Relaxed crystal structures

Fe2MoO6 (Cm), relaxed in r2SCAN+U:
{"group": "Cm", "cell": {"a": 11.53, "b": 6.67, "c": 6.708, "beta": 107.02}, "sites": [["Fe", "4b", 0, 0.253, 0], ["Fe", "2a", 0.2519, 0, -0.0075], ["Fe", "2a", 0.7501, 0, 0.0029], ["Mo", "2a", 0.1552, 0, 0.4019], ["Mo", "2a", 0.8438, 0, 0.5817], ["O", "2a", 0.0881, 0, 0.9984], ["O", "2a", 0.5782, 0, -0.0169], ["O", "4b", 0.3367, 0.249, 0.0125], ["O", "2a", 0.2852, 0, 0.3135], ["O", "4b", 0.0671, 0.2192, 0.3106], ["O", "2a", 0.2016, 0, 0.6781], ["O", "2a", 0.7939, 0, 0.3066], ["O", "2a", 0.7228, 0, 0.6943], ["O", "4b", 0.9333, 0.2106, 0.6878]]}

Mn2MoO6 (Aea2), relaxed in r2SCAN+U:
{"group": "Aea2", "cell": {"a": 7.347, "b": 12.088, "c": 4.993}, "sites": [["Mo", "4a", 0, 0, 0], ["Mn", "8b", 0.1286, 0.2485, 0.2818], ["O", "8b", 0.121, 0.2466, 0.6987], ["O", "8b", 0.1286, 0.0901, 0.2063], ["O", "8b", 0.8661, 0.0885, 0.7966]]}

Fe2MoO6 (Cc), relaxed in r2SCAN+U:
{"group": "Cc", "cell": {"a": 12.963, "b": 6.943, "c": 5.261, "beta": 107.12}, "sites": [["Mo", "4a", 0, 0.1594, 0.75], ["Fe", "4a", 0.2478, 0.1253, 0.2666], ["Fe", "4a", 0.2526, 0.3746, 0.7809], ["O", "4a", 0.2674, 0.1274, 0.628], ["O", "4a", 0.2319, 0.381, 0.1155], ["O", "4a", 0.0884, 0.0855, 0.0938], ["O", "4a", 0.0894, 0.3101, 0.6555], ["O", "4a", 0.9102, 0.0704, 0.4177], ["O", "4a", 0.9084, 0.3248, 0.8095]]}

Fe2MoO6 (Pbcn), relaxed in r2SCAN+U:
{"group": "Pbcn", "cell": {"a": 12.234, "b": 6.82, "c": 5.438}, "sites": [["Mo", "4c", 0, 0.1781, 0.25], ["Fe", "8d", 0.2587, 0.1184, 0.4917], ["O", "8d", 0.2743, 0.1355, 0.1512], ["O", "8d", 0.0976, 0.0602, 0.4553], ["O", "8d", 0.0826, 0.337, 0.0785]]}

Fe2MoO6 (Pbcn), relaxed in r2SCAN+U:
{"group": "Pbcn", "cell": {"a": 12.384, "b": 7.031, "c": 5.149}, "sites": [["Mo", "4c", 0, 0.1587, 0.25], ["Fe", "8d", 0.2442, 0.1271, 0.6124], ["O", "8d", 0.2647, 0.1205, 0.967], ["O", "8d", 0.087, 0.0844, 0.5396], ["O", "8d", 0.0909, 0.3131, 0.1011]]}

Fe2MoO6 (P2/c), relaxed in r2SCAN+U:
{"group": "P2/c", "cell": {"a": 12.491, "b": 6.941, "c": 5.259, "beta": 96.85}, "sites": [["Mo", "2e", 0, 0.1565, 0.25], ["Mo", "2f", 0.5, 0.3382, 0.25], ["Fe", "4g", 0.2467, 0.1253, 0.9765], ["Fe", "4g", 0.2525, 0.3741, 0.4674], ["O", "4g", 0.2672, 0.1269, 0.6353], ["O", "4g", 0.2326, 0.3813, 0.1119], ["O", "4g", 0.0887, 0.0819, 0.9942], ["O", "4g", 0.0894, 0.313, 0.4248], ["O", "4g", 0.4112, 0.4239, 0.495], ["O", "4g", 0.4079, 0.178, 0.09]]}

Fe2MoO6 (P21/c), relaxed in r2SCAN+U:
{"group": "P2_1/c", "cell": {"a": 5.438, "b": 12.26, "c": 6.821, "beta": 91.03}, "sites": [["Mo", "4e", 0.7335, 0.9943, 0.1777], ["Fe", "4e", 0.5065, 0.2558, 0.1074], ["Fe", "4e", 0.9942, 0.739, 0.1301], ["O", "4e", 0.8469, 0.2723, 0.1229], ["O", "4e", 0.6536, 0.7241, 0.147], ["O", "4e", 0.5341, 0.096, 0.0501], ["O", "4e", 0.9495, 0.9009, 0.0726], ["O", "4e", 0.9074, 0.0827, 0.3279], ["O", "4e", 0.5695, 0.916, 0.3448]]}
